Relaxed point defects in ZnCN2 (I-42d)

Each is one defect in a periodic cell, named by the atoms that it adds and removes. Nearby atoms may have rearranged, and its site needn't be the most stable one. Unless it was free, the lattice is the bulk crystal's, which may come from another functional.

One interstitial S atom (C16N32SZn16), loosely relaxed in r2SCAN:
65
Lattice="8.789 0 -5.4098 0 -8.789 -5.4098 0 8.789 -5.4098" pbc="T T T"
C 6.529 -0.589 -14.207
N 8.114 2.789 -13.936
N 5.96 -0.584 -13.124
C 8.189 2.439 -12.757
N 8.146 2.079 -11.591
C 6.393 -3.863 -11.499
Zn 2.14 -0.439 -11.464
Zn 6.765 0.355 -11.495
C 6.516 5.004 -11.487
N 3.707 -1.71 -11.259
N 5.157 1.604 -11.228
N 7.077 5.06 -10.402
N 6.792 -3.907 -10.346
Zn 8.338 6.592 -10.167
C 3.779 -2.162 -10.125
C 5.151 2.172 -10.144
Zn 8.11 -2.45 -10.005
N 6.992 -0.782 -9.853
N 1.722 0.651 -9.886
N 7.114 8.154 -9.878
N 5.209 2.738 -9.062
N 4.951 -6.209 -8.962
N 3.763 -2.621 -8.988
N 3.637 6.177 -9.035
C 2.383 0.686 -8.852
Zn 2.404 -4.045 -8.77
Zn 6.696 4.023 -8.787
Zn 2.167 4.822 -8.798
Zn 6.436 -4.897 -8.708
N 0.613 -3.031 -8.651
C 6.546 -0.658 -8.719
N 8.287 2.821 -8.472
N 3.024 0.757 -7.815
N 6.088 -0.63 -7.582
C 0.357 -2.686 -7.525
Zn 4.166 2.336 -7.474
Zn 4.742 6.631 -7.462
Zn 4.76 -2.131 -7.374
C 8.276 2.254 -7.384
Zn 4.011 -6.686 -7.311
N 2.823 3.816 -7.253
N 6.022 5.065 -7.251
N 5.955 -3.766 -7.168
N 2.787 -5.062 -7.142
S 0.206 -0.46 -6.735
N 0.154 -2.209 -6.388
N 8.205 1.696 -6.296
N 0.602 7.089 -6.333
C 2.227 -5.009 -6.052
Zn 2.394 -0.063 -6.121
C 2.347 3.87 -6.124
Zn 6.647 0.455 -6.048
N 3.617 -1.606 -5.858
N 5.094 1.742 -5.846
N 1.67 -5.028 -4.961
N 1.867 3.855 -5.002
C 3.655 -2.104 -4.736
C 4.977 2.153 -4.697
Zn 0.543 2.38 -4.667
Zn 0.409 -6.608 -4.65
N 1.937 0.933 -4.48
C 2.294 0.727 -3.329
N 0.524 -2.816 -3.103
N 2.684 0.624 -2.173
C 0.53 -2.252 -2.014

One interstitial S atom (C16N32SZn16, charge +2), loosely relaxed in r2SCAN:
65
Lattice="8.789 0 -5.4098 0 -8.789 -5.4098 0 8.789 -5.4098" pbc="T T T"
C 6.583 -0.524 -14.279
N 8.047 2.675 -14.026
N 6.056 -0.51 -13.172
C 8.139 2.306 -12.856
Zn 6.48 0.652 -11.659
N 8.086 1.928 -11.693
C 6.412 -3.91 -11.503
Zn 2.122 -0.426 -11.546
C 6.577 4.977 -11.502
N 3.767 -1.605 -11.305
N 4.945 1.832 -11.286
N 6.788 -4.091 -10.354
N 7.147 5.073 -10.424
C 3.801 -2.085 -10.181
N 7.182 -0.54 -10.17
C 5.003 2.329 -10.168
Zn 8.372 6.631 -10.167
Zn 8.667 -3.725 -9.994
N 7.107 8.173 -9.972
N 1.654 0.586 -9.911
N 4.818 -6.244 -9.055
N 5.132 2.823 -9.058
N 3.792 6.13 -9.089
N 3.75 -2.56 -9.047
C 6.778 -0.652 -8.974
C 2.285 0.638 -8.858
Zn 2.225 -3.792 -8.771
Zn 6.676 4.07 -8.809
Zn 6.326 -5.008 -8.703
Zn 2.419 4.763 -8.699
N 8.258 2.833 -8.554
N 0.557 -2.535 -8.427
N 6.301 -0.722 -7.875
N 2.92 0.748 -7.825
Zn 4.866 -2.234 -7.493
Zn 4.134 2.337 -7.48
C 8.223 2.258 -7.473
Zn 4.836 6.687 -7.471
Zn 3.802 -6.502 -7.378
C 0.279 -2.338 -7.277
N 5.989 -3.844 -7.172
N 6.074 5.117 -7.244
N 2.597 -4.883 -7.149
N 2.954 3.847 -7.07
N 8.12 1.694 -6.388
N 0.609 7.089 -6.355
Zn 6.63 0.389 -6.179
C 2.067 -4.893 -6.055
N 0.053 -2.291 -6.036
Zn 3.032 0.174 -5.979
C 2.336 3.968 -6.02
N 3.878 -1.606 -5.894
N 4.923 1.456 -5.844
S 0.061 -0.85 -5.145
N 1.691 4.044 -4.98
N 1.535 -4.96 -4.931
C 3.852 -2.141 -4.785
Zn 0.485 2.448 -4.798
Zn 0.326 -6.758 -4.726
C 4.862 2.008 -4.733
N 1.978 1.041 -4.589
C 2.247 0.838 -3.403
N 0.635 -3.169 -2.897
N 2.54 0.756 -2.222
C 0.588 -2.429 -1.932

One interstitial S atom (C16N32SZn16, charge +4), loosely relaxed in r2SCAN:
65
Lattice="8.789 0 -5.4098 0 -8.789 -5.4098 0 8.789 -5.4098" pbc="T T T"
C 6.62 -0.543 -14.195
N 8.051 2.667 -14.064
N 6.122 -0.486 -13.073
C 8.082 2.395 -12.874
Zn 6.406 0.817 -11.675
N 7.94 2.128 -11.676
C 6.438 -3.807 -11.455
C 6.692 4.86 -11.511
Zn 2.119 -0.421 -11.437
N 3.775 -1.52 -11.268
N 4.714 1.716 -11.292
N 7.233 4.92 -10.394
N 6.884 -3.935 -10.317
C 3.861 -2.053 -10.172
C 4.755 2.288 -10.204
Zn 8.68 3.227 -10.241
N 7.676 -0.23 -10.075
Zn 8.357 6.574 -10.094
Zn 8.725 -3.493 -9.983
N 1.694 0.737 -9.939
N 7.094 8.093 -9.904
N 4.775 -6.332 -9.078
N 3.881 -2.59 -9.062
N 4.852 2.846 -9.119
N 3.917 6.105 -9.087
C 7.228 -0.584 -8.928
Zn 6.312 -5.059 -8.834
Zn 2.372 -3.82 -8.752
C 2.205 0.67 -8.828
Zn 6.34 4.116 -8.759
Zn 2.46 4.818 -8.693
N 7.976 2.925 -8.471
N 0.634 -2.529 -8.363
N 6.619 -0.783 -7.924
N 2.724 0.714 -7.725
Zn 5.135 -2.317 -7.602
Zn 3.649 -6.599 -7.462
Zn 3.992 2.288 -7.46
C 8.066 2.312 -7.427
Zn 4.827 6.759 -7.433
N 2.549 -4.97 -7.16
N 6.164 -3.962 -7.194
C 0.474 -2.223 -7.227
N 5.993 5.164 -7.164
N 2.853 3.834 -7.041
N 8.09 1.694 -6.363
N 0.64 7.062 -6.224
C 2.034 -4.869 -6.061
Zn 3.266 -0.135 -6.122
Zn 6.695 0.338 -6.1
N 0.354 -1.992 -5.964
C 2.267 3.934 -5.976
N 4.196 -1.804 -5.949
N 4.835 1.308 -5.847
S 0.236 -0.375 -5.542
N 1.496 -4.83 -4.942
N 1.679 4.002 -4.897
Zn 0.346 -6.644 -4.772
C 4.082 -2.265 -4.813
N 1.653 -0.142 -4.697
C 4.788 1.888 -4.743
C 1.886 0.235 -3.499
N 0.76 -2.892 -2.956
N 2.291 0.591 -2.438
C 0.654 -2.329 -1.882

One interstitial S atom (C16N32SZn16, charge -1, atomic moments summing to 0.7 μB), loosely relaxed in r2SCAN:
65
Lattice="8.789 0 -5.4098 0 -8.789 -5.4098 0 8.789 -5.4098" pbc="T T T"
C 6.393 -0.587 -14.269
N 8.107 2.871 -13.926
N 5.82 -0.557 -13.189
C 8.149 2.598 -12.718
Zn 6.858 0.376 -11.595
C 6.365 -3.777 -11.466
Zn 2.152 -0.448 -11.493
N 8.057 2.314 -11.538
C 6.509 5.086 -11.434
N 3.675 -1.764 -11.265
N 5.184 1.57 -11.246
N 6.732 -3.749 -10.303
N 7.052 5.134 -10.343
C 5.183 2.151 -10.168
C 3.762 -2.21 -10.129
Zn 8.215 -2.38 -10.031
Zn 8.388 6.641 -9.996
N 7.149 -0.674 -9.887
N 1.803 0.686 -9.934
N 7.008 8.137 -9.922
N 5.243 2.725 -9.087
N 3.589 6.175 -9.086
N 4.986 -6.166 -8.962
N 3.772 -2.665 -8.991
C 2.456 0.683 -8.894
C 6.618 -0.588 -8.786
Zn 6.722 4.043 -8.76
Zn 2.122 4.824 -8.773
Zn 6.428 -4.791 -8.687
Zn 2.356 -4.066 -8.717
N 0.64 -3.046 -8.596
N 8.284 2.807 -8.422
N 3.066 0.71 -7.836
N 6.089 -0.574 -7.678
Zn 4.177 2.319 -7.498
Zn 4.692 6.611 -7.498
C 0.506 -2.828 -7.38
Zn 4.759 -2.069 -7.401
Zn 4.025 -6.753 -7.347
C 8.281 2.249 -7.332
S 0.105 -0.249 -7.189
N 2.822 3.795 -7.24
N 6.002 5.078 -7.23
N 2.813 -5.13 -7.11
N 5.965 -3.681 -7.126
N 0.565 7.122 -6.264
N 0.497 -2.645 -6.183
Zn 2.148 -0.188 -6.24
N 8.215 1.687 -6.244
Zn 6.63 0.451 -6.085
C 2.386 3.795 -6.091
C 2.282 -5.087 -6.004
N 3.575 -1.573 -5.895
N 5.119 1.789 -5.849
N 1.755 -5.118 -4.901
N 1.961 3.722 -4.95
C 3.608 -2.092 -4.783
C 5.011 2.201 -4.7
Zn 0.418 -6.616 -4.587
Zn 0.512 2.354 -4.641
N 1.724 0.739 -4.51
C 2.205 0.617 -3.391
N 0.494 -2.822 -3.015
N 2.691 0.566 -2.266
C 0.5 -2.246 -1.932

One interstitial S atom (C16N32SZn16, charge +1, atomic moments summing to 0.7 μB), loosely relaxed in r2SCAN:
65
Lattice="8.789 0 -5.4098 0 -8.789 -5.4098 0 8.789 -5.4098" pbc="T T T"
C 6.587 -0.605 -14.193
N 8.118 2.766 -13.928
N 6.07 -0.612 -13.081
C 8.165 2.355 -12.778
N 8.119 1.931 -11.622
C 6.455 -3.858 -11.49
Zn 2.16 -0.442 -11.451
Zn 6.651 0.406 -11.464
C 6.505 4.971 -11.512
N 3.746 -1.68 -11.249
N 5.102 1.642 -11.214
N 7.057 5.007 -10.421
N 6.893 -3.885 -10.347
Zn 8.294 6.544 -10.224
C 3.772 -2.157 -10.125
C 5.086 2.185 -10.117
Zn 8.172 -2.411 -9.997
N 7.083 -0.713 -9.877
N 1.713 0.689 -9.908
N 7.103 8.125 -9.895
N 4.959 -6.191 -8.98
N 3.716 -2.63 -8.992
N 5.14 2.734 -9.028
N 3.715 6.154 -9.022
Zn 2.373 -4.062 -8.8
C 6.589 -0.624 -8.756
C 2.319 0.691 -8.846
Zn 6.658 4.005 -8.789
Zn 2.201 4.832 -8.81
Zn 6.44 -4.887 -8.744
N 0.528 -3.061 -8.641
N 8.225 2.77 -8.489
N 2.926 0.752 -7.784
N 6.097 -0.634 -7.635
C 0.322 -2.657 -7.538
Zn 4.777 -2.153 -7.417
C 8.222 2.232 -7.388
Zn 4.115 2.339 -7.442
Zn 4.788 6.625 -7.431
Zn 4.009 -6.619 -7.319
N 2.76 -5.033 -7.16
N 5.962 -3.778 -7.2
N 2.788 3.822 -7.237
N 6.042 5.045 -7.228
S 0.342 -0.426 -6.794
N 0.219 -2.101 -6.404
N 8.151 1.704 -6.283
N 0.635 7.078 -6.308
C 2.204 -4.98 -6.069
Zn 6.614 0.433 -6.063
C 2.281 3.869 -6.122
Zn 2.602 -0.003 -6.007
N 3.711 -1.616 -5.841
N 5.009 1.649 -5.827
N 1.653 -4.994 -4.974
N 1.77 3.848 -5.012
Zn 0.404 -6.563 -4.692
C 3.742 -2.123 -4.72
C 4.948 2.123 -4.696
Zn 0.496 2.339 -4.666
N 1.92 0.93 -4.437
C 2.292 0.743 -3.284
N 0.587 -2.769 -3.107
N 2.696 0.659 -2.136
C 0.576 -2.235 -2.004

One interstitial S atom (C16N32SZn16, charge +3, atomic moments summing to 0.7 μB), loosely relaxed in r2SCAN:
65
Lattice="8.789 0 -5.4098 0 -8.789 -5.4098 0 8.789 -5.4098" pbc="T T T"
C 6.588 -0.535 -14.279
N 8.081 2.684 -14.005
N 6.059 -0.541 -13.173
C 8.182 2.234 -12.866
Zn 6.461 0.628 -11.681
N 8.157 1.771 -11.727
C 6.418 -3.921 -11.499
Zn 2.165 -0.418 -11.516
C 6.612 4.985 -11.5
N 3.784 -1.604 -11.293
N 4.959 1.806 -11.281
N 7.185 5.069 -10.423
N 6.8 -4.094 -10.347
C 3.81 -2.095 -10.173
C 5.006 2.319 -10.167
Zn 8.378 6.647 -10.17
N 7.182 -0.582 -10.142
Zn 8.669 -3.796 -10.006
N 7.118 8.185 -9.971
N 1.659 0.596 -9.91
N 5.12 2.83 -9.064
N 3.805 6.131 -9.086
N 4.825 -6.238 -9.03
N 3.755 -2.583 -9.045
C 6.745 -0.633 -8.943
C 2.286 0.646 -8.854
Zn 2.239 -3.819 -8.791
Zn 6.673 4.067 -8.817
Zn 6.334 -5.012 -8.688
Zn 2.422 4.78 -8.739
N 8.243 2.809 -8.572
N 0.577 -2.474 -8.409
N 6.256 -0.683 -7.857
N 2.918 0.754 -7.821
Zn 4.836 -2.268 -7.469
C 8.215 2.249 -7.484
Zn 4.115 2.365 -7.481
Zn 4.831 6.67 -7.464
Zn 3.804 -6.525 -7.364
C 0.292 -2.228 -7.276
N 2.591 -4.904 -7.167
N 6.025 -3.828 -7.171
N 6.071 5.098 -7.237
N 2.877 3.849 -7.102
N 8.115 1.699 -6.39
N 0.636 7.098 -6.356
Zn 6.608 0.426 -6.15
C 2.05 -4.886 -6.08
N 0.003 -2.169 -6.043
Zn 3.074 0.182 -5.982
C 2.278 3.971 -6.04
N 3.882 -1.601 -5.887
N 4.903 1.489 -5.834
N 1.511 -4.929 -4.958
S 0.02 -0.922 -4.988
N 1.651 4.04 -4.99
C 3.863 -2.136 -4.779
Zn 0.48 2.426 -4.802
Zn 0.326 -6.774 -4.737
C 4.853 2.029 -4.715
N 1.954 0.991 -4.6
C 2.239 0.803 -3.413
N 0.658 -3.014 -2.999
N 2.536 0.731 -2.233
C 0.603 -2.356 -1.972

One interstitial Ni atom (C16N32NiZn16, charge +2, atomic moments summing to 1.9 μB), relaxed in r2SCAN:
65
Lattice="8.789 0 -5.4098 0 -8.789 -5.4098 0 8.789 -5.4098" pbc="T T T"
C 6.611 -0.535 -14.171
N 8.191 2.673 -13.933
N 6.029 -0.511 -13.091
C 8.201 2.163 -12.821
N 8.109 1.667 -11.697
C 6.666 -3.869 -11.469
Zn 2.224 -0.454 -11.491
Zn 6.372 0.599 -11.531
C 6.619 4.964 -11.471
N 3.812 -1.63 -11.19
N 4.85 1.866 -11.25
N 7.231 -3.997 -10.387
N 7.113 5.034 -10.35
C 4.774 2.4 -10.163
C 3.826 -2.168 -10.089
Ni 8.729 -0.666 -10.119
Zn 8.384 6.59 -10.139
N 1.788 0.711 -9.954
N 6.862 -0.354 -9.897
N 7.18 8.169 -9.841
N 4.734 2.97 -9.06
N 4.972 -6.086 -9.009
N 3.773 -2.707 -8.987
N 3.871 6.089 -8.952
Zn 3.007 4.347 -8.852
Zn 6.562 -4.888 -8.752
Zn 2.186 -3.893 -8.817
C 2.269 0.593 -8.833
Zn 6.526 4.035 -8.758
C 6.447 -0.485 -8.749
N 0.622 -2.621 -8.49
N 8.003 2.678 -8.544
N 2.779 0.555 -7.719
N 6.056 -0.654 -7.607
Zn 3.84 -6.575 -7.501
Zn 4.868 -2.267 -7.408
C 0.612 -2.187 -7.353
Zn 4.034 2.074 -7.355
C 8.132 2.184 -7.427
Zn 4.891 6.666 -7.347
N 2.558 -5.012 -7.187
N 6.11 -3.822 -7.177
N 2.77 3.646 -7.081
N 6.107 5.074 -7.136
N 8.188 1.669 -6.317
N 0.658 7.071 -6.329
N 0.727 -1.815 -6.174
C 2.119 -4.905 -6.068
Zn 2.378 -0.466 -6.124
Zn 6.647 0.371 -6.025
C 2.204 3.76 -6.012
N 3.846 -1.735 -5.793
N 5.08 1.62 -5.794
N 1.649 -4.856 -4.903
N 1.642 3.785 -4.918
Zn 0.28 -3.368 -4.755
Zn 0.404 -6.658 -4.703
C 3.885 -2.212 -4.667
C 4.988 2.161 -4.699
Zn 0.315 2.338 -4.721
N 1.563 0.552 -4.553
C 2.108 0.552 -3.431
N 0.41 -2.06 -3.332
N 2.623 0.622 -2.335
C 0.495 -1.924 -2.119

One interstitial Ni atom (C16N32NiZn16, charge +4, atomic moments summing to 1.8 μB), loosely relaxed in r2SCAN:
65
Lattice="8.789 0 -5.4098 0 -8.789 -5.4098 0 8.789 -5.4098" pbc="T T T"
C 6.563 -0.586 -14.192
N 8.179 2.441 -13.771
N 6.006 -0.583 -13.1
C 8.251 1.887 -12.69
Zn 2.232 -0.405 -11.528
Zn 6.207 0.526 -11.533
N 8.191 1.382 -11.547
C 6.661 -3.924 -11.389
C 6.67 4.921 -11.447
N 3.771 -1.633 -11.199
N 4.856 1.921 -11.25
N 7.261 -4.062 -10.322
Ni 8.713 -0.351 -10.277
N 7.172 5.005 -10.328
C 4.784 2.444 -10.152
Zn 8.383 6.628 -10.211
C 3.816 -2.162 -10.091
N 6.838 -0.442 -9.95
N 1.783 0.734 -9.991
N 7.105 8.133 -9.878
N 4.975 -6.105 -8.99
N 3.794 -2.704 -8.992
N 4.736 3.004 -9.048
N 3.876 6.074 -8.962
C 2.284 0.604 -8.877
Zn 2.169 -3.849 -8.795
C 6.476 -0.569 -8.775
Zn 2.945 4.358 -8.85
Zn 6.624 -5.001 -8.695
Zn 6.522 4.066 -8.715
N 0.64 -2.485 -8.563
N 7.993 2.691 -8.497
N 2.802 0.563 -7.768
N 6.104 -0.714 -7.626
Zn 3.803 -6.483 -7.476
Zn 4.901 -2.345 -7.412
C 0.578 -2.057 -7.428
Zn 4.005 2.11 -7.351
C 8.103 2.207 -7.371
Zn 4.853 6.595 -7.327
N 2.503 -4.945 -7.15
N 6.167 -3.878 -7.155
N 2.732 3.67 -7.079
N 6.086 5.023 -7.048
N 0.574 7.194 -6.465
N 8.124 1.704 -6.255
N 0.661 -1.704 -6.232
Zn 2.438 -0.478 -6.172
C 2.045 -4.842 -6.037
Zn 6.588 0.389 -6.033
C 2.176 3.807 -6.01
N 3.863 -1.792 -5.821
N 5.019 1.61 -5.784
N 1.554 -4.785 -4.877
N 1.615 3.863 -4.914
Zn 0.239 -3.188 -4.827
C 3.901 -2.243 -4.683
C 4.958 2.152 -4.685
Zn 0.282 2.468 -4.687
Zn 0.387 -6.62 -4.649
N 1.664 0.573 -4.615
N 0.32 -1.727 -3.495
C 2.161 0.57 -3.469
N 2.634 0.673 -2.357
C 0.394 -1.66 -2.264

One interstitial Ni atom (C16N32NiZn16), loosely relaxed in r2SCAN:
65
Lattice="8.789 0 -5.4098 0 -8.789 -5.4098 0 8.789 -5.4098" pbc="T T T"
C 6.567 -0.609 -14.234
N 8.171 2.698 -13.927
N 6.058 -0.636 -13.117
C 8.214 2.181 -12.815
N 8.181 1.658 -11.706
C 6.542 -3.856 -11.523
Zn 2.215 -0.368 -11.451
Zn 6.558 0.44 -11.542
C 6.596 4.988 -11.511
N 3.749 -1.691 -11.276
N 5.081 1.786 -11.281
N 7.057 -3.85 -10.409
N 7.1 5.013 -10.394
Zn 8.189 -2.255 -10.236
C 3.79 -2.197 -10.161
Zn 8.366 6.578 -10.171
C 5.009 2.23 -10.142
N 6.928 -0.691 -9.973
N 1.682 0.653 -9.854
N 7.075 8.133 -9.938
N 5.033 -6.061 -9.043
N 3.75 -2.699 -9.043
N 5.02 2.692 -9.006
N 3.774 6.021 -9.046
Zn 6.609 -4.844 -8.775
Zn 2.182 -3.952 -8.793
C 6.492 -0.611 -8.83
Zn 6.584 3.966 -8.809
Zn 2.162 4.802 -8.775
C 2.18 0.612 -8.736
N 0.616 -2.692 -8.569
N 8.146 2.712 -8.539
N 6.05 -0.627 -7.687
N 2.771 -8.011 -7.565
N 2.686 0.648 -7.619
C 0.555 -2.179 -7.457
Zn 4.799 -2.213 -7.453
Zn 4.791 6.592 -7.455
Zn 3.99 -6.472 -7.433
Zn 3.964 2.205 -7.424
C 8.182 2.203 -7.423
N 2.71 -4.929 -7.169
N 6.096 -3.751 -7.22
N 2.681 3.759 -7.194
N 6.043 5.009 -7.227
N 0.561 -1.668 -6.341
N 8.143 1.692 -6.309
N 0.645 7.125 -6.309
C 2.175 -4.94 -6.067
Zn 2.2 -0.434 -6.063
Zn 6.584 0.417 -6.106
C 2.185 3.795 -6.073
N 3.742 -1.739 -5.861
N 5.026 1.688 -5.851
N 1.649 -5.017 -4.962
N 1.693 3.752 -4.951
C 3.8 -2.257 -4.75
Zn 0.408 -6.595 -4.72
Zn 0.433 2.196 -4.7
C 4.992 2.207 -4.74
N 1.73 0.681 -4.419
Ni 1.151 -0.994 -3.69
N 0.576 -2.716 -3.158
C 2.205 0.498 -3.227
C 0.611 -2.001 -2.089

One interstitial Ni atom (C16N32NiZn16, charge -2), loosely relaxed in r2SCAN:
65
Lattice="8.789 0 -5.4098 0 -8.789 -5.4098 0 8.789 -5.4098" pbc="T T T"
C 6.657 -0.629 -14.165
N 8.129 2.701 -13.919
N 6.093 -0.665 -13.072
C 8.136 2.208 -12.794
N 8.073 1.724 -11.672
C 6.494 -3.867 -11.553
Zn 2.048 -0.418 -11.478
C 6.514 5.011 -11.532
Zn 6.568 0.319 -11.407
N 5.001 1.631 -11.285
N 3.746 -1.648 -11.239
N 7.048 -3.895 -10.462
N 7.009 5.049 -10.408
Zn 8.445 6.498 -10.303
Zn 8.408 -2.42 -10.247
C 4.975 2.145 -10.175
C 3.783 -2.175 -10.138
N 7.186 -0.749 -9.909
N 1.625 0.617 -9.808
N 7.219 8.144 -9.84
N 5.024 2.662 -9.061
N 5.04 -6.123 -9.023
N 3.752 -2.69 -9.02
N 3.712 6.073 -9.034
Zn 6.574 -4.813 -8.779
Zn 2.259 -4.02 -8.772
Zn 6.526 3.99 -8.83
C 2.178 0.576 -8.719
Zn 2.09 4.853 -8.664
N 0.64 -2.794 -8.642
C 7.059 -0.592 -8.611
N 8.143 2.834 -8.497
N 6.186 -0.603 -7.672
N 2.739 0.59 -7.626
Zn 3.904 -6.736 -7.516
C 0.618 -2.262 -7.538
Zn 4.86 -2.023 -7.516
Zn 4.734 6.646 -7.454
Zn 4.039 2.127 -7.435
C 8.183 2.308 -7.386
N 2.738 -5.052 -7.163
N 6.023 -3.73 -7.241
N 2.767 3.7 -7.178
N 5.957 5.019 -7.241
N 0.653 -1.753 -6.425
N 0.633 7.064 -6.414
N 8.154 1.802 -6.271
Zn 6.723 0.347 -6.075
C 2.258 3.736 -6.062
C 2.241 -5.014 -6.042
Zn 2.181 -0.43 -6.01
N 3.772 -1.705 -5.858
N 5.106 1.653 -5.845
N 1.744 3.708 -4.951
N 1.748 -5.047 -4.918
Zn 0.438 -6.563 -4.678
C 3.781 -2.217 -4.743
Zn 0.409 2.203 -4.674
C 5.035 2.158 -4.733
N 1.604 0.619 -4.474
Ni 0.122 -0.355 -3.513
C 1.772 0.407 -3.165
N 0.502 -2.837 -3.142
C 0.436 -1.845 -2.284
N 2.598 0.631 -2.22

One interstitial Ni atom (C16N32NiZn16, charge -1, atomic moments summing to 0.6 μB), loosely relaxed in r2SCAN:
65
Lattice="8.789 0 -5.4098 0 -8.789 -5.4098 0 8.789 -5.4098" pbc="T T T"
C 6.558 -0.625 -14.111
N 8.144 2.678 -13.992
N 6.05 -0.664 -12.996
C 8.184 2.137 -12.889
N 8.167 1.601 -11.79
C 6.626 -3.79 -11.516
Zn 2.257 -0.415 -11.541
C 6.61 5.002 -11.508
Zn 6.565 0.373 -11.384
N 3.73 -1.762 -11.284
N 5.06 1.73 -11.242
N 7.14 -3.738 -10.407
N 7.126 5.021 -10.395
C 3.76 -2.271 -10.168
Zn 8.406 -2.123 -10.177
Zn 8.373 6.621 -10.211
C 5.026 2.239 -10.125
N 1.74 0.673 -9.959
N 7.152 -0.61 -9.826
N 7.052 8.138 -9.823
N 3.725 -2.777 -9.053
N 3.747 6.043 -9.064
N 5.042 -5.988 -9.005
N 5.073 2.744 -9.012
Zn 6.657 -4.761 -8.798
Zn 2.143 -4.033 -8.797
C 2.235 0.628 -8.839
Zn 6.723 3.946 -8.769
Zn 2.104 4.847 -8.743
N 0.615 -2.72 -8.609
C 6.887 -0.473 -8.579
N 8.191 2.634 -8.577
N 5.949 -0.549 -7.699
N 2.731 0.652 -7.717
C 8.21 1.841 -7.594
C 0.597 -2.179 -7.507
Zn 4.841 -2.156 -7.533
Zn 3.997 2.219 -7.457
Zn 4.793 6.527 -7.465
Zn 4.012 -6.537 -7.412
Ni 8.472 -0.113 -7.422
N 2.677 -5.037 -7.182
N 6.105 -3.729 -7.214
N 2.696 3.754 -7.211
N 6.118 5.019 -7.224
N 0.64 -1.646 -6.406
N 0.61 7.226 -6.374
N 8.082 1.577 -6.344
C 2.159 -4.992 -6.069
Zn 2.242 -0.438 -6.139
C 2.18 3.767 -6.098
Zn 6.386 0.345 -5.999
N 3.765 -1.744 -5.893
N 4.953 1.735 -5.799
N 1.641 -5.02 -4.959
N 1.666 3.708 -4.988
Zn 0.376 -6.61 -4.799
C 3.792 -2.245 -4.773
Zn 0.402 2.106 -4.764
C 4.963 2.273 -4.698
N 1.804 0.637 -4.545
C 2.316 0.602 -3.432
N 0.644 -2.656 -3.184
N 2.838 0.635 -2.32
C 0.442 -1.858 -2.227

One interstitial Ni atom (C16N32NiZn16, charge +1, atomic moments summing to 1 μB), loosely relaxed in r2SCAN:
65
Lattice="8.789 0 -5.4098 0 -8.789 -5.4098 0 8.789 -5.4098" pbc="T T T"
C 6.545 -0.604 -14.257
N 8.122 2.643 -13.905
N 5.984 -0.627 -13.166
C 8.161 2.181 -12.775
Zn 6.315 0.4 -11.559
N 8.092 1.735 -11.624
C 6.541 -3.85 -11.486
Zn 2.19 -0.387 -11.535
C 6.647 4.967 -11.489
N 3.768 -1.633 -11.27
N 4.911 1.733 -11.275
N 7.055 -3.882 -10.371
N 7.158 5.023 -10.375
C 3.822 -2.145 -10.156
C 4.943 2.247 -10.16
Zn 8.388 -2.477 -10.091
Zn 8.406 6.6 -10.114
N 7.057 -0.699 -10.024
N 1.693 0.652 -9.936
N 7.101 8.135 -9.935
N 4.984 -6.133 -9.044
N 3.808 -2.659 -9.043
N 5.035 2.748 -9.049
N 3.758 6.038 -9.049
C 6.61 -0.631 -8.873
Zn 6.541 -4.905 -8.767
Zn 2.25 -3.887 -8.767
C 2.248 0.602 -8.847
Zn 6.574 4.017 -8.788
Zn 2.219 4.77 -8.79
N 0.671 -2.645 -8.496
N 8.167 2.809 -8.483
N 2.808 0.625 -7.756
N 6.149 -0.672 -7.743
Zn 3.887 -6.542 -7.469
Zn 4.906 -2.25 -7.469
C 0.631 -2.183 -7.366
Zn 4.019 2.213 -7.449
C 8.188 2.248 -7.392
Zn 4.774 6.573 -7.449
N 2.661 -4.982 -7.193
N 6.132 -3.81 -7.192
N 2.755 3.757 -7.187
N 6.038 5.03 -7.187
N 8.136 1.693 -6.304
N 0.658 7.093 -6.302
N 0.7 -1.737 -6.215
C 2.147 -4.97 -6.08
Zn 2.476 -0.402 -6.148
Zn 6.605 0.383 -6.126
C 2.252 3.847 -6.077
N 3.882 -1.734 -5.865
N 5.026 1.63 -5.861
Ni 0.002 -0.001 -5.416
N 1.635 -5.026 -4.966
N 1.738 3.879 -4.962
Zn 0.386 -6.603 -4.704
C 3.849 -2.249 -4.75
C 4.971 2.141 -4.747
Zn 0.405 2.474 -4.681
N 1.735 0.697 -4.613
C 2.182 0.629 -3.462
N 0.627 -2.81 -3.073
N 2.644 0.669 -2.332
C 0.605 -2.251 -1.981
